Relaxed point defects in CdBe4Te5 (I-4)

Each is one defect in a periodic cell, named by the atoms that it adds and removes. Nearby atoms may have rearranged, and its site needn't be the most stable one. Unless it was free, the lattice is the bulk crystal's, which may come from another functional.

Be in place of one Te atom (Be21Cd5Te24, charge +4), loosely relaxed in r2SCAN:
50
Lattice="0 9.1973 -5.8536 9.1973 0 -5.8536 -4.5987 -4.5987 -8.7804" pbc="T T T"
Be 3.622 1.703 -17.594
Te 5.521 2.531 -16.284
Te -0.021 4.513 -16.192
Te 1.945 0.995 -15.962
Be 2.733 -0.912 -14.678
Be 0.899 2.778 -14.662
Cd 4.591 4.562 -14.621
Te -1.093 1.99 -13.456
Te 0.994 -2.017 -13.385
Te 4.516 0.003 -13.221
Te 2.549 3.526 -13.037
Te 6.554 5.611 -12.99
Be 1.732 -3.693 -11.797
Cd -0.065 -0.03 -11.767
Be 1.845 5.422 -11.784
Be 3.63 1.78 -11.712
Be 7.381 3.698 -11.725
Be 5.493 7.412 -11.711
Be 5.156 -1.44 -11.48
Be -1.712 3.167 -11.549
Be -0.337 6.726 -11.311
Te 5.578 2.585 -10.488
Te 3.538 6.581 -10.488
Te 3.473 -2.642 -10.379
Te -0.099 4.543 -10.324
Te 7.188 -1.125 -10.193
Te -2.093 -1.055 -10.074
Te 1.936 0.988 -10.106
Te 7.174 8.149 -10.049
Be -0.654 -2.702 -9.246
Be 2.769 8.247 -8.878
Be 2.876 -0.833 -8.832
Be -2.869 0.878 -8.794
Cd 4.555 4.58 -8.821
Be 6.296 1.118 -8.741
Be -0.977 6.298 -8.712
Be 0.984 2.632 -8.637
Te -1.108 2.062 -7.58
Te 1.016 7.124 -7.569
Te 0.903 -2.039 -7.507
Te 8.172 2.041 -7.533
Te 4.615 -0.007 -7.35
Te 2.587 3.549 -7.142
Cd 8.827 -0.209 -6.162
Cd 0.021 0.257 -5.915
Be 3.686 1.771 -5.873
Be 1.697 5.442 -5.895
Te -0.041 4.564 -4.424
Te 2.01 1.005 -4.239
Be 0.889 2.797 -2.995

Be in place of one Te atom (Be21Cd5Te24, charge -2), loosely relaxed in r2SCAN:
50
Lattice="0 9.1973 -5.8536 9.1973 0 -5.8536 -4.5987 -4.5987 -8.7804" pbc="T T T"
Be 3.732 1.927 -17.661
Te 5.709 2.787 -16.455
Te -0.046 4.465 -16.094
Te 2.099 1.026 -15.994
Be 2.834 -0.901 -14.663
Be 0.965 2.731 -14.688
Cd 4.579 4.624 -14.71
Be -1.32 5.056 -14.013
Te -0.966 1.958 -13.403
Te 0.995 -1.978 -13.34
Te 4.588 0.013 -13.178
Te 2.604 3.574 -13.016
Te 6.565 5.634 -13.018
Be -2.709 5.665 -12.571
Be -1.525 3.93 -11.964
Be 7.388 3.707 -11.754
Be 1.768 -3.697 -11.722
Be 5.444 -1.936 -11.699
Be 3.656 1.76 -11.717
Be 1.81 5.542 -11.719
Be 5.577 7.484 -11.674
Cd -0.116 -0.049 -11.632
Te 3.462 -2.532 -10.381
Te 5.6 2.586 -10.431
Te 3.617 6.621 -10.448
Te 0.067 4.622 -10.216
Te 7.342 8.338 -10.193
Te 7.106 -1.026 -10.056
Te 1.944 1.017 -10.057
Te -2.131 -0.999 -10.047
Be -2.872 0.991 -8.916
Cd -3.816 -4.025 -8.786
Be 6.34 0.895 -8.771
Be 0.904 2.832 -8.762
Cd 4.621 4.619 -8.783
Be -0.925 6.416 -8.782
Be 2.76 8.226 -8.806
Be 2.641 -0.946 -8.721
Te 0.817 -2.127 -7.471
Te -1.054 2.008 -7.521
Te 8.14 2.003 -7.502
Te 0.95 7.26 -7.477
Te 4.523 -0.002 -7.305
Te 2.598 3.595 -7.137
Cd -0.063 -0.053 -5.856
Be 1.759 5.561 -5.921
Be 3.658 1.79 -5.82
Te -0.026 4.647 -4.447
Te 1.954 1.028 -4.21
Be 0.848 2.903 -2.929

Be in place of one Te atom (Be21Cd5Te24, charge -4), loosely relaxed in r2SCAN:
50
Lattice="0 9.1973 -5.8536 9.1973 0 -5.8536 -4.5987 -4.5987 -8.7804" pbc="T T T"
Be 3.655 1.817 -17.596
Te 5.622 2.561 -16.335
Te -0.032 4.577 -16.123
Te 1.989 0.998 -15.953
Be 2.834 -0.944 -14.68
Be 0.861 2.804 -14.676
Cd 4.595 4.57 -14.74
Cd -3.706 4.978 -13.978
Te -1.055 2.009 -13.407
Te 1.011 -2.018 -13.341
Te 4.569 -0.007 -13.168
Te 2.568 3.588 -13.035
Te 6.577 5.598 -13.036
Be -2.191 5.918 -12.628
Be -1.956 3.957 -12.029
Be 5.588 -1.988 -11.882
Be 7.401 3.674 -11.758
Be 1.726 5.529 -11.753
Be 1.785 -3.768 -11.735
Cd -0.102 0.013 -11.727
Be 3.663 1.78 -11.749
Be 5.547 7.416 -11.668
Te 3.572 -2.585 -10.465
Te 5.612 2.577 -10.442
Te 3.558 6.595 -10.448
Te -0.028 4.574 -10.296
Te 7.283 8.208 -10.167
Te -2.015 -1.07 -10.061
Te 1.986 1.003 -10.095
Te 7.123 -1.018 -10.04
Be 2.833 -0.939 -8.799
Be -2.889 0.872 -8.843
Be 0.923 2.842 -8.807
Cd 4.577 4.591 -8.804
Be -0.876 6.387 -8.813
Be 2.763 8.239 -8.765
Be 6.447 0.935 -8.725
Be -1.196 -3.01 -8.563
Te 1.007 -2.019 -7.567
Te -1.037 1.978 -7.532
Te 0.942 7.259 -7.455
Te 8.219 1.908 -7.39
Te 4.609 0.01 -7.308
Te 2.59 3.56 -7.133
Cd -0.079 -0.112 -5.88
Be 1.751 5.544 -5.929
Be 3.673 1.767 -5.819
Te -0.022 4.574 -4.411
Te 1.952 0.991 -4.222
Be 0.858 2.8 -2.867

Be in place of one Te atom (Be21Cd5Te24, charge +1, atomic moments summing to 0.5 μB), relaxed in r2SCAN:
50
Lattice="0 9.1973 -5.8536 9.1973 0 -5.8536 -4.5987 -4.5987 -8.7804" pbc="T T T"
Be 4.593 4.896 -17.758
Be 3.641 1.788 -17.656
Te 5.592 2.758 -16.393
Te 0.014 4.551 -16.217
Te 2.032 1.016 -15.985
Be 2.834 -0.98 -14.783
Be 0.959 2.818 -14.696
Cd 4.604 4.654 -14.519
Te 1.017 -2.003 -13.428
Te -1.021 2.058 -13.442
Te 4.579 -0.083 -13.212
Te 2.606 3.53 -12.999
Te 6.644 5.656 -12.989
Be 1.73 -3.729 -11.822
Be 5.38 -1.974 -11.786
Cd 0.03 0.021 -11.804
Be 1.822 5.509 -11.766
Be 5.497 7.451 -11.781
Be 3.737 1.738 -11.689
Be 7.418 3.693 -11.723
Be -1.56 3.426 -11.586
Te 3.603 6.627 -10.459
Te 3.459 -2.609 -10.406
Te 5.669 2.561 -10.422
Te 0.03 4.655 -10.259
Te 7.118 -1.157 -10.188
Te -2.009 -0.967 -10.161
Te 7.407 8.28 -10.191
Te 1.989 1.017 -10.097
Be -0.884 -2.834 -9.013
Be 6.457 0.849 -8.818
Be 0.918 2.827 -8.792
Cd 4.605 4.593 -8.83
Be 2.745 8.263 -8.82
Be 2.708 -0.821 -8.682
Be -2.777 0.822 -8.704
Be -0.857 6.471 -8.737
Cd -3.23 -3.646 -8.107
Te 0.923 -2.048 -7.531
Te -1.028 2.015 -7.529
Te 4.596 0.018 -7.357
Te 8.299 1.832 -7.419
Te 0.968 7.411 -7.383
Te 2.577 3.632 -7.18
Be 1.708 5.588 -5.951
Cd -0.042 -0.013 -5.855
Be 3.648 1.815 -5.89
Te 0.004 4.597 -4.414
Te 1.988 1.02 -4.264
Be 0.851 2.788 -2.947

Be in place of one Te atom (Be21Cd5Te24, charge +3, atomic moments summing to 0.3 μB), relaxed in r2SCAN:
50
Lattice="0 9.1973 -5.8536 9.1973 0 -5.8536 -4.5987 -4.5987 -8.7804" pbc="T T T"
Be 3.649 1.726 -17.578
Te 5.556 2.562 -16.287
Te -0.033 4.542 -16.141
Te 1.963 1.004 -15.951
Be 2.749 -0.91 -14.671
Be 0.905 2.791 -14.653
Cd 4.595 4.57 -14.613
Te 0.995 -2.013 -13.376
Te -1.068 1.996 -13.427
Te 4.539 0.003 -13.217
Te 2.559 3.547 -13.023
Te 6.572 5.61 -12.989
Be 1.718 -3.684 -11.761
Be 1.809 5.46 -11.765
Be -0.891 6.445 -11.82
Cd -0.067 -0.032 -11.737
Be 3.647 1.787 -11.718
Be 7.4 3.692 -11.724
Be 5.495 7.403 -11.706
Be -1.709 3.313 -11.587
Be 5.225 -1.505 -11.523
Te 5.593 2.587 -10.477
Te 3.541 6.591 -10.473
Te 3.496 -2.64 -10.396
Te -0.087 4.583 -10.322
Te 7.191 -1.132 -10.203
Te 1.956 1.001 -10.107
Te -2.065 -1.067 -10.042
Te 7.168 8.161 -10.035
Be -0.762 -2.771 -9.012
Be 2.898 -0.832 -8.854
Be 2.788 8.262 -8.853
Be -2.846 0.887 -8.8
Be 6.325 1.058 -8.778
Cd 4.573 4.591 -8.819
Be 0.973 2.664 -8.66
Be -0.967 6.318 -8.74
Te 1.019 7.137 -7.563
Te 0.954 -2.025 -7.504
Te -1.075 2.034 -7.549
Te 8.172 2.036 -7.539
Te 4.627 -0.007 -7.35
Te 2.595 3.564 -7.145
Cd 8.874 -0.179 -6.114
Cd 0.028 0.152 -5.894
Be 3.687 1.774 -5.871
Be 1.719 5.469 -5.886
Te -0.022 4.575 -4.412
Te 2.012 1.011 -4.231
Be 0.911 2.806 -2.967

Be in place of one Te atom (Be21Cd5Te24, charge -1, atomic moments summing to 0.5 μB), loosely relaxed in r2SCAN:
50
Lattice="0 9.1973 -5.8536 9.1973 0 -5.8536 -4.5987 -4.5987 -8.7804" pbc="T T T"
Be 3.744 1.894 -17.655
Te -0.038 4.502 -16.078
Te 2.089 1.036 -16.005
Be 2.793 -0.909 -14.704
Be 0.978 2.737 -14.68
Cd 4.617 4.584 -14.71
Be -0.947 5.493 -14.017
Te 0.978 -1.993 -13.362
Te -0.941 1.95 -13.396
Te 4.563 0.007 -13.219
Te 2.626 3.573 -13.013
Te 6.57 5.629 -13.008
Be -2.634 5.652 -12.619
Be -1.438 3.931 -12.037
Be 5.329 -1.934 -11.813
Be 1.721 -3.699 -11.722
Be 3.653 1.751 -11.721
Be 7.402 3.699 -11.749
Be 1.853 5.522 -11.681
Be 5.531 7.458 -11.693
Cd -0.128 -0.083 -11.626
Te -3.456 2.78 -10.648
Te 5.6 2.575 -10.451
Te 3.459 -2.588 -10.404
Te 3.607 6.63 -10.398
Te 0.088 4.645 -10.207
Te 7.257 8.286 -10.154
Te 7.079 -1.103 -10.139
Te 1.942 1.003 -10.077
Te -2.109 -1.086 -9.995
Be -2.841 0.952 -8.919
Be 2.691 -0.944 -8.78
Be 6.319 0.86 -8.83
Be 0.91 2.82 -8.772
Cd 4.628 4.597 -8.788
Be 2.736 8.265 -8.762
Be -0.91 6.439 -8.748
Cd -4.262 -4.031 -8.442
Te -1.052 2.003 -7.532
Te 8.115 1.972 -7.535
Te 0.894 -2.115 -7.447
Te 0.933 7.362 -7.387
Te 4.525 -0.02 -7.332
Te 2.59 3.611 -7.154
Be 3.644 1.79 -5.851
Be 1.759 5.582 -5.915
Cd -0.08 -0.02 -5.846
Te -0.004 4.628 -4.431
Te 1.956 1.022 -4.22
Be 0.859 2.857 -2.912

Be in place of one Te atom (Be21Cd5Te24, charge -3, atomic moments summing to 0.5 μB), loosely relaxed in r2SCAN:
50
Lattice="0 9.1973 -5.8536 9.1973 0 -5.8536 -4.5987 -4.5987 -8.7804" pbc="T T T"
Be 3.714 1.876 -17.606
Te 5.679 2.672 -16.389
Te -0.05 4.488 -16.091
Te 2.053 1.007 -15.969
Be 2.833 -0.918 -14.655
Be 0.927 2.744 -14.675
Cd 4.588 4.597 -14.736
Be -1.391 5.271 -14.103
Te -1.003 1.961 -13.408
Te 0.997 -1.974 -13.321
Te 4.573 0.01 -13.159
Te 2.589 3.588 -13.021
Te 6.574 5.63 -13.029
Be -2.632 5.778 -12.623
Be -1.661 3.998 -12.11
Be 7.4 3.701 -11.76
Be 1.772 -3.691 -11.701
Be 5.491 -1.892 -11.738
Be 3.654 1.78 -11.726
Be 1.789 5.567 -11.745
Be 5.57 7.465 -11.677
Cd -0.144 -0.018 -11.627
Te 3.509 -2.524 -10.395
Te 5.607 2.598 -10.436
Te 3.609 6.614 -10.446
Te 0.021 4.613 -10.285
Te 7.13 -1.002 -10.058
Te 1.961 1.024 -10.071
Te 7.301 8.286 -10.147
Te -2.092 -1.047 -10.016
Be -2.897 0.937 -8.89
Be 6.395 0.926 -8.759
Be 0.891 2.847 -8.797
Cd 4.603 4.613 -8.785
Be -0.916 6.395 -8.823
Be 2.765 8.231 -8.799
Be 2.74 -0.912 -8.721
Cd -3.941 -4.228 -8.558
Te 0.947 -2.041 -7.515
Te -1.048 2.001 -7.524
Te 8.171 1.974 -7.456
Te 0.945 7.229 -7.502
Te 4.587 0.028 -7.3
Te 2.588 3.579 -7.145
Cd -0.039 -0.069 -5.878
Be 1.754 5.546 -5.929
Be 3.67 1.79 -5.813
Te -0.022 4.622 -4.429
Te 1.961 1.024 -4.208
Be 0.87 2.879 -2.884

Te in place of one Be atom (Be39Cd10Te51, charge +2), relaxed in r2SCAN:
100
Lattice="9.1973 9.1973 -5.8536 13.796 -4.5987 -2.9268 0 -9.1973 -11.7072" pbc="T T T"
Te 21 -5.618 -18.83
Be 16.608 -5.523 -17.572
Be 20.164 -3.687 -17.587
Be 14.719 -1.785 -17.574
Cd 9.214 0 -17.547
Te 14.813 -6.609 -16.29
Te 12.782 -2.63 -16.322
Te 21.954 -2.577 -16.29
Te 18.398 -4.611 -16.114
Te 16.457 -1.062 -15.985
Te 16.388 -10.227 -15.899
Be 15.722 0.915 -14.765
Be 11.988 -10.116 -14.683
Be 15.561 -8.29 -14.662
Be 12.003 -0.973 -14.723
Be 10.104 -6.373 -14.635
Cd 4.608 -4.618 -14.591
Cd 13.785 -4.619 -14.64
Be 8.285 -2.819 -14.63
Be 17.506 -2.838 -14.638
Be 21.194 -0.9 -14.647
Te 10.222 -11.214 -13.376
Te 8.177 -7.189 -13.37
Te 17.358 -7.196 -13.378
Te 10.24 -2.012 -13.366
Te 19.418 -2.01 -13.357
Te 14.047 -0.31 -13.447
Te 13.747 -9.172 -13.216
Te 11.778 -5.61 -12.999
Te 6.619 -3.569 -12.981
Te 15.83 -3.638 -13.011
Cd 9.255 -9.18 -11.765
Cd 9.063 -0.066 -11.793
Be 3.686 -7.424 -11.701
Be 12.853 -7.4 -11.711
Be 7.445 -5.508 -11.737
Be 16.63 -5.541 -11.717
Be 10.978 -3.688 -11.719
Be 14.783 -1.889 -11.674
Be 5.502 -1.785 -11.711
Cd 18.419 -0.009 -11.706
Te 12.788 1.747 -11.707
Be 22.061 1.804 -11.673
Te 5.649 -6.619 -10.457
Te 14.773 -6.54 -10.44
Te 12.77 -2.554 -10.446
Te 9.21 -4.598 -10.244
Te 15.082 2.69 -10.183
Te 9.161 4.618 -10.223
Te 11.203 -8.168 -10.067
Te 16.424 -1.062 -10.061
Te 2.026 -8.169 -10.038
Te 7.155 -1.046 -10.036
Te 20.387 1.033 -10.048
Te 10.805 0.891 -9.759
Be 0.813 -6.378 -8.866
Cd 4.724 -4.557 -8.88
Be 10.127 -6.372 -8.776
Cd 13.77 -4.539 -8.756
Be 8.292 -2.831 -8.774
Be 17.492 -2.849 -8.753
Be 6.359 0.915 -8.79
Be 19.327 2.819 -8.756
Be 12.02 -0.994 -8.708
Be 15.634 0.789 -8.704
Be 9.989 2.914 -8.651
Cd 13.724 4.699 -8.698
Te 8.201 -7.198 -7.503
Te 10.198 -2.028 -7.454
Te 17.403 1.989 -7.479
Te 10.213 7.195 -7.494
Te 2.419 -5.249 -7.376
Te 8.098 2.024 -7.435
Te 4.599 -0.016 -7.32
Te 13.793 -0.016 -7.301
Te 11.787 -5.617 -7.129
Te 6.613 -3.581 -7.122
Te 15.8 -3.573 -7.129
Te 11.765 3.567 -7.119
Te 15.814 5.614 -7.136
Be 7.514 -5.482 -5.908
Be 10.952 5.513 -5.869
Be 11 -3.695 -5.844
Be 1.684 -3.539 -5.793
Be 5.511 -1.776 -5.84
Be 14.721 -1.796 -5.827
Cd 9.175 0.003 -5.842
Be 12.875 1.774 -5.834
Be 7.373 3.716 -5.815
Te 3.562 -2.57 -4.571
Te 12.792 -2.603 -4.569
Te 5.605 2.586 -4.551
Te 9.226 -4.595 -4.372
Te 9.189 4.605 -4.388
Te 7.174 -1.026 -4.201
Te 11.189 1.027 -4.221
Be 8.278 -2.809 -2.923
Be 2.801 -0.899 -2.923
Be 6.371 0.91 -2.927
Te 4.591 -0.006 -1.461

One Cd vacancy (Be40Cd9Te50, charge -2), relaxed in r2SCAN:
99
Lattice="9.1973 9.1973 -5.8536 13.796 -4.5987 -2.9268 0 -9.1973 -11.7072" pbc="T T T"
Te 21.156 -5.538 -18.96
Be 16.612 -5.519 -17.574
Be 20.216 -3.765 -17.632
Be 14.694 -1.777 -17.55
Cd 18.371 -9.195 -17.541
Te 14.81 -6.605 -16.277
Te 12.758 -2.577 -16.287
Te 21.97 -2.593 -16.301
Te 18.405 -4.609 -16.113
Te 16.374 -10.232 -15.903
Te 16.392 -1.022 -15.915
Be 12.051 -10.193 -14.711
Cd 13.78 -4.58 -14.656
Be 8.24 -2.742 -14.682
Be 21.233 -0.92 -14.653
Be 11.967 -0.833 -14.706
Be 15.565 -8.299 -14.644
Be 10.104 -6.375 -14.645
Be 17.489 -2.828 -14.635
Be 15.574 0.921 -14.643
Te 10.231 -11.214 -13.358
Te 8.173 -7.194 -13.351
Te 10.214 -2.005 -13.376
Te 19.42 -2.002 -13.351
Te 17.37 -7.198 -13.344
Te 4.577 -9.197 -13.161
Te 13.793 -9.219 -13.178
Te 13.783 0.008 -13.188
Te 11.791 -5.624 -12.995
Te 6.6 -3.566 -13.001
Te 15.793 -3.573 -12.996
Cd 9.205 -9.218 -11.724
Be 12.885 -7.434 -11.711
Be 7.393 -5.505 -11.723
Be 16.606 -5.51 -11.72
Be 10.968 -3.673 -11.737
Be 5.506 -1.787 -11.701
Be 14.7 -1.765 -11.704
Cd 9.197 0.003 -11.733
Cd 18.416 0.009 -11.685
Be 12.891 1.785 -11.699
Be 3.591 -7.458 -11.633
Be 22.16 1.824 -11.636
Te 5.598 -6.618 -10.433
Te 14.815 -6.608 -10.425
Te 12.77 -2.594 -10.425
Te 14.824 2.595 -10.411
Te 1.834 -8.257 -10.181
Te 9.195 -4.601 -10.246
Te 9.201 4.608 -10.232
Te 11.196 -8.178 -10.062
Te 7.193 -1.024 -10.06
Te 16.387 -1.021 -10.058
Te 11.2 1.024 -10.068
Te 20.414 1.037 -10.052
Be 0.95 -6.458 -8.827
Be 10.128 -6.37 -8.753
Cd 4.594 -4.614 -8.777
Cd 13.793 -4.599 -8.755
Be 8.299 -2.811 -8.759
Be 12.012 -0.904 -8.786
Be 6.38 0.913 -8.788
Be 15.578 0.914 -8.765
Be 10.113 2.824 -8.77
Cd 13.78 4.605 -8.771
Be 17.462 -2.819 -8.745
Be 19.393 2.857 -8.7
Te 8.183 -7.194 -7.489
Te 10.236 -2.01 -7.482
Te 8.174 2.007 -7.492
Te 17.394 2.012 -7.496
Te 10.135 7.362 -7.378
Te 4.593 0.002 -7.311
Te 13.787 -0.003 -7.3
Te 2.588 -5.64 -7.143
Te 11.793 -5.619 -7.106
Te 6.604 -3.573 -7.129
Te 15.792 -3.577 -7.109
Te 11.771 3.599 -7.128
Te 15.8 5.622 -7.133
Be 1.784 -3.704 -5.864
Be 7.415 3.702 -5.857
Be 10.93 5.601 -5.928
Be 7.432 -5.504 -5.846
Be 11.057 -3.649 -5.797
Be 5.495 -1.786 -5.825
Be 14.627 -1.816 -5.781
Cd 9.204 -0.006 -5.846
Be 12.864 1.791 -5.849
Te 3.554 -2.588 -4.559
Te 5.613 2.601 -4.563
Te 9.218 -4.602 -4.38
Te 12.857 -2.756 -4.449
Te 9.198 4.617 -4.396
Te 7.187 -1.024 -4.2
Te 11.21 1.007 -4.203
Be 8.297 -2.825 -2.913
Be 2.735 -0.946 -2.876
Be 6.355 0.909 -2.923
